Relaxed structures from a DFT study of Al(C2H5)2Cl adsorbed on Al/Co-terminated CoAl(110)

They can include metastable forms and reference structures, such as a clean host or a free molecule. Learned potentials proposed many of the starting structures, and made any amorphous part.

A slab (Al33C4ClCo32H10), relaxed in rev-vdW-DF2 with the first 32 atoms held:
80
Lattice="9.8332 0 0 -3.2777 9.2708 0 0 0 25" pbc="T T F"
Al 0 0 6
Co 2.458 0 6
Al 4.917 0 6
Co 7.375 0 6
Co -0.819 2.318 6
Al 1.639 2.318 6
Co 4.097 2.318 6
Al 6.555 2.318 6
Al -1.639 4.635 6
Co 0.819 4.635 6
Al 3.278 4.635 6
Co 5.736 4.635 6
Co -2.458 6.953 6
Al 0 6.953 6
Co 2.458 6.953 6
Al 4.917 6.953 6
Co 0.819 1.159 8.007
Al 3.278 1.159 8.007
Co 5.736 1.159 8.007
Al 8.194 1.159 8.007
Al 0 3.477 8.007
Co 2.458 3.477 8.007
Al 4.917 3.477 8.007
Co 7.375 3.477 8.007
Co -0.819 5.794 8.007
Al 1.639 5.794 8.007
Co 4.097 5.794 8.007
Al 6.555 5.794 8.007
Al -1.639 8.112 8.007
Co 0.819 8.112 8.007
Al 3.278 8.112 8.007
Co 5.736 8.112 8.007
Al 4.917 0.004 10.016
Co -0.808 2.314 9.99
Al 1.644 2.32 10.013
Co 4.101 2.321 9.991
Al 6.559 2.324 10.008
Co 0.819 4.633 9.995
Al 3.272 4.629 10.018
Co 5.729 4.638 9.991
Al 8.193 4.628 10.007
Al 0.002 6.949 10.021
Co 2.454 6.954 10
Al 4.917 6.956 10.04
Co 7.357 6.961 10.008
Co -0.812 9.266 9.997
Co 4.112 9.264 10.009
Al 6.554 9.266 10.049
Co 5.757 1.172 11.923
Co 7.379 3.474 11.938
Co -0.831 5.769 11.925
Co 4.079 5.771 11.932
Co 0.844 1.149 11.975
Co 2.451 3.467 11.953
Co 0.836 8.11 11.972
Al 3.282 1.177 12.103
Al 8.209 1.193 12.093
Al 4.92 3.469 12.146
Al 1.625 5.773 12.129
Al 6.566 5.754 12.104
Al -1.615 8.096 12.067
Al 3.261 8.125 12.079
Co 5.731 8.08 12.086
Al 0.001 3.461 12.153
H 0.547 8.321 13.937
Al 0.6 0.261 14.284
Cl 5.335 8.008 14.37
H 1.56 3.237 14.919
H -1.543 7.206 14.852
C 0.178 8.51 14.992
H 9.009 2.279 15.114
C -1.317 8.258 15.103
H 3.748 0.277 15.221
C 0.058 1.745 15.508
H 0.789 7.834 15.613
C 1.19 2.728 15.827
H -1.62 8.374 16.164
H 2.057 2.22 16.282
H -0.277 1.235 16.431
H 0.871 3.515 16.53

A slab (Al33C4ClCo32H10), relaxed in rev-vdW-DF2 with the first 32 atoms held:
80
Lattice="9.8332 0 0 -3.2777 9.2708 0 0 0 25" pbc="T T F"
Al 0 0 6
Co 2.458 0 6
Al 4.917 0 6
Co 7.375 0 6
Co -0.819 2.318 6
Al 1.639 2.318 6
Co 4.097 2.318 6
Al 6.555 2.318 6
Al -1.639 4.635 6
Co 0.819 4.635 6
Al 3.278 4.635 6
Co 5.736 4.635 6
Co -2.458 6.953 6
Al 0 6.953 6
Co 2.458 6.953 6
Al 4.917 6.953 6
Co 0.819 1.159 8.007
Al 3.278 1.159 8.007
Co 5.736 1.159 8.007
Al 8.194 1.159 8.007
Al 0 3.477 8.007
Co 2.458 3.477 8.007
Al 4.917 3.477 8.007
Co 7.375 3.477 8.007
Co -0.819 5.794 8.007
Al 1.639 5.794 8.007
Co 4.097 5.794 8.007
Al 6.555 5.794 8.007
Al -1.639 8.112 8.007
Co 0.819 8.112 8.007
Al 3.278 8.112 8.007
Co 5.736 8.112 8.007
Co 2.46 0.001 9.998
Al 4.916 0 10.014
Co 7.372 0 9.992
Al 1.641 2.316 10.007
Co 4.097 2.318 9.995
Co 9 2.327 10.009
Co 0.812 4.641 9.992
Al 3.274 4.638 10.009
Co 5.749 4.622 10.014
Al 8.191 4.633 10.036
Co -2.453 6.951 9.994
Al 0.004 6.961 10.022
Co 2.457 6.955 9.997
Al 4.914 6.955 10.011
Al -3.275 9.268 10.009
Al 6.556 2.321 10.052
Co 0.816 1.161 11.925
Co 2.449 3.481 11.924
Co -0.813 5.813 11.932
Co 4.093 5.793 11.929
Co 5.74 8.114 11.932
Co 5.731 1.153 11.978
Co 0.834 8.133 11.95
Al 8.196 1.13 12.085
Al 0.037 3.462 12.098
Al 4.881 3.468 12.116
Co 7.387 3.516 12.079
Al 1.644 5.804 12.139
Al 6.525 5.83 12.097
Al -1.633 8.128 12.141
Al 3.279 1.167 12.156
Al 3.282 8.112 12.153
Al 6.229 1.997 14.283
Cl 7.823 3.805 14.322
H 3.012 1.669 14.813
H 4.363 3.827 14.807
H 8.196 0.379 14.853
C 7.223 0.604 15.329
C 4.756 2.916 15.294
H 3.36 8.939 15.257
C 3.606 1.987 15.69
H 3.965 1.067 16.18
H 5.282 3.278 16.199
H 2.895 2.473 16.379
C 7.427 1.007 16.795
H 8.03 1.924 16.882
H 6.47 1.197 17.305
H 7.947 0.22 17.366

A slab (Al33C4ClCo32H10), relaxed in rev-vdW-DF2 with the first 32 atoms held:
80
Lattice="9.8332 0 0 -3.2777 9.2708 0 0 0 25" pbc="T T F"
Al 0 0 6
Co 2.458 0 6
Al 4.917 0 6
Co 7.375 0 6
Co -0.819 2.318 6
Al 1.639 2.318 6
Co 4.097 2.318 6
Al 6.555 2.318 6
Al -1.639 4.635 6
Co 0.819 4.635 6
Al 3.278 4.635 6
Co 5.736 4.635 6
Co -2.458 6.953 6
Al 0 6.953 6
Co 2.458 6.953 6
Al 4.917 6.953 6
Co 0.819 1.159 8.007
Al 3.278 1.159 8.007
Co 5.736 1.159 8.007
Al 8.194 1.159 8.007
Al 0 3.477 8.007
Co 2.458 3.477 8.007
Al 4.917 3.477 8.007
Co 7.375 3.477 8.007
Co -0.819 5.794 8.007
Al 1.639 5.794 8.007
Co 4.097 5.794 8.007
Al 6.555 5.794 8.007
Al -1.639 8.112 8.007
Co 0.819 8.112 8.007
Al 3.278 8.112 8.007
Co 5.736 8.112 8.007
Al 0.002 0.002 10.015
Co 2.459 0.001 9.995
Al 4.915 0.002 10.01
Al 1.633 2.312 10.019
Co 4.088 2.323 9.989
Al 6.556 2.314 10.004
Co 9.013 2.316 9.996
Al -1.636 4.634 10.011
Co 0.82 4.634 9.997
Al 3.277 4.639 10.04
Co 5.72 4.642 10.005
Co 2.476 6.945 10.017
Co -2.456 6.957 9.99
Al -0.001 6.955 10.016
Co 4.101 9.269 9.997
Al 4.913 6.951 10.052
Co 5.732 1.167 11.923
Co 2.436 3.459 11.932
Co 7.364 3.47 11.919
Co -0.823 5.794 11.946
Co 0.824 8.118 11.932
Co 0.81 1.147 11.95
Co 5.747 8.113 11.981
Al 3.276 1.152 12.141
Al 4.932 3.446 12.097
Al -0.017 3.464 12.136
Al 1.602 5.807 12.101
Co 4.067 5.775 12.083
Al 6.574 5.799 12.056
Al -1.637 8.12 12.137
Al 3.279 8.15 12.125
Al 8.193 1.15 12.154
Al 5.177 7.456 14.314
Cl 4.061 5.337 14.353
H -1.564 6.023 14.379
H 7.63 1.324 14.784
H 2.785 8.579 14.759
H 7.165 4.992 15.311
C 7.699 5.957 15.332
C 3.766 8.531 15.268
C 6.753 7.137 15.514
H -2.512 8.086 15.538
C 7.501 0.666 15.665
H -1.372 5.899 16.128
H 8.466 0.653 16.196
H 3.591 7.919 16.174
H 6.77 1.175 16.316
H 6.25 7.057 16.498

A slab (Al33C4ClCo32H10), relaxed in rev-vdW-DF2 with the first 32 atoms held:
80
Lattice="9.8332 0 0 -3.2777 9.2708 0 0 0 25" pbc="T T F"
Al 0 0 6
Co 2.458 0 6
Al 4.917 0 6
Co 7.375 0 6
Co -0.819 2.318 6
Al 1.639 2.318 6
Co 4.097 2.318 6
Al 6.555 2.318 6
Al -1.639 4.635 6
Co 0.819 4.635 6
Al 3.278 4.635 6
Co 5.736 4.635 6
Co -2.458 6.953 6
Al 0 6.953 6
Co 2.458 6.953 6
Al 4.917 6.953 6
Co 0.819 1.159 8.007
Al 3.278 1.159 8.007
Co 5.736 1.159 8.007
Al 8.194 1.159 8.007
Al 0 3.477 8.007
Co 2.458 3.477 8.007
Al 4.917 3.477 8.007
Co 7.375 3.477 8.007
Co -0.819 5.794 8.007
Al 1.639 5.794 8.007
Co 4.097 5.794 8.007
Al 6.555 5.794 8.007
Al -1.639 8.112 8.007
Co 0.819 8.112 8.007
Al 3.278 8.112 8.007
Co 5.736 8.112 8.007
Al 0 0 10.014
Co 2.457 0 9.993
Co 7.377 0.001 9.998
Co -0.818 2.317 9.995
Co 4.083 2.327 10.008
Al 6.558 2.317 10.008
Co 0.832 4.623 10.013
Al 3.275 4.633 10.034
Co 5.729 4.641 9.992
Al 8.19 4.638 10.009
Co -2.459 6.955 9.998
Al -0.002 6.955 10.011
Co 2.464 6.95 9.994
Al 4.921 6.961 10.023
Al 1.643 9.268 10.008
Al 1.64 2.321 10.052
Co 5.735 1.16 11.925
Co 7.369 3.481 11.925
Co -0.823 5.792 11.929
Co 4.104 5.81 11.932
Co 0.825 8.113 11.931
Co 0.817 1.154 11.979
Co 5.752 8.135 11.951
Al 3.281 1.131 12.088
Al -0.034 3.468 12.111
Co 2.476 3.516 12.077
Al 4.958 3.46 12.097
Al 1.607 5.831 12.095
Al 6.562 5.804 12.139
Al 3.285 8.126 12.14
Al 8.197 1.167 12.157
Al -1.633 8.113 12.155
Al 1.366 1.999 14.277
Cl 2.876 3.888 14.311
H 3.433 0.474 14.784
H -0.591 3.708 14.831
H 8.038 1.457 14.851
C 2.471 0.67 15.296
C -0.139 2.825 15.319
H -1.352 8.978 15.264
C 8.607 1.827 15.724
H 9.025 0.939 16.225
H 0.371 3.219 16.219
H 7.864 2.273 16.406
C 2.724 1.105 16.745
H 3.294 2.046 16.791
H 3.3 0.348 17.304
H 1.783 1.266 17.294

A slab (Al33C4ClCo32H10), relaxed in rev-vdW-DF2 with the first 32 atoms held:
80
Lattice="9.8332 0 0 -3.2777 9.2708 0 0 0 25" pbc="T T F"
Al 0 0 6
Co 2.458 0 6
Al 4.917 0 6
Co 7.375 0 6
Co -0.819 2.318 6
Al 1.639 2.318 6
Co 4.097 2.318 6
Al 6.555 2.318 6
Al -1.639 4.635 6
Co 0.819 4.635 6
Al 3.278 4.635 6
Co 5.736 4.635 6
Co -2.458 6.953 6
Al 0 6.953 6
Co 2.458 6.953 6
Al 4.917 6.953 6
Co 0.819 1.159 8.007
Al 3.278 1.159 8.007
Co 5.736 1.159 8.007
Al 8.194 1.159 8.007
Al 0 3.477 8.007
Co 2.458 3.477 8.007
Al 4.917 3.477 8.007
Co 7.375 3.477 8.007
Co -0.819 5.794 8.007
Al 1.639 5.794 8.007
Co 4.097 5.794 8.007
Al 6.555 5.794 8.007
Al -1.639 8.112 8.007
Co 0.819 8.112 8.007
Al 3.278 8.112 8.007
Co 5.736 8.112 8.007
Co 2.451 0.007 9.989
Al 4.914 0.001 10.01
Al 9.83 -0.001 10.04
Co -0.818 2.318 9.998
Al 1.642 2.325 10.019
Co 4.096 2.316 9.995
Al 6.554 2.317 10.016
Al -1.636 4.633 10.011
Co 0.821 4.636 9.996
Al 3.276 4.632 10.015
Co 5.734 4.632 9.99
Co 2.462 6.95 9.996
Al 0.004 6.954 10.004
Co 7.363 6.966 10.004
Co 4.112 9.257 10.017
Al 4.918 6.957 10.051
Co 0.829 1.185 11.933
Co 5.732 1.152 11.932
Co 7.374 3.479 11.948
Co -0.816 5.807 11.919
Co 0.811 8.112 11.924
Co 2.466 3.489 11.95
Co 4.101 5.782 11.98
Al 3.284 1.163 12.141
Al 8.171 1.188 12.102
Al 0.007 3.497 12.135
Al 4.91 3.472 12.136
Al 6.557 5.776 12.054
Al -1.605 8.109 12.098
Al 3.243 8.096 12.123
Co 5.744 8.145 12.084
Al 1.647 5.798 12.154
Al 4.532 6.511 14.318
H 6.933 4.085 14.352
Cl 6.134 8.29 14.359
H 1.307 6.181 14.789
H 2.65 8.354 14.777
C 6.812 4.642 15.308
H 7.54 5.471 15.281
C 3.035 7.449 15.282
H 4.684 4.279 15.536
C 5.384 5.134 15.505
C 1.876 6.529 15.672
H 7.132 3.941 16.098
H 2.224 5.627 16.201
H 3.546 7.822 16.191
H 1.142 7.033 16.323
H 5.3 5.633 16.491
